Relaxed crystal structures

Mn2Cr3O10 (P42/mnm), relaxed in r2SCAN+U:
{"group": "P4_2/mnm", "cell": {"a": 4.399, "c": 14.524}, "sites": [["Cr", "2a", 0, 0, 0], ["Mn", "4e", 0, 0, 0.2012], ["Cr", "4e", 0, 0, 0.3993], ["O", "4f", 0.303, 0.303, 0], ["O", "8j", 0.3031, 0.3031, 0.201], ["O", "8j", 0.3021, 0.3021, 0.399]]}

CuCrO4 (Cmcm), relaxed in r2SCANh:
{"group": "Cmcm", "cell": {"a": 5.394, "b": 8.809, "c": 5.883}, "sites": [["Cu", "4a", 0, 0, 0], ["Cr", "4c", 0, 0.3674, 0.25], ["O", "8f", 0, 0.2636, 0.0322], ["O", "8g", 0.2383, 0.9778, 0.25]]}
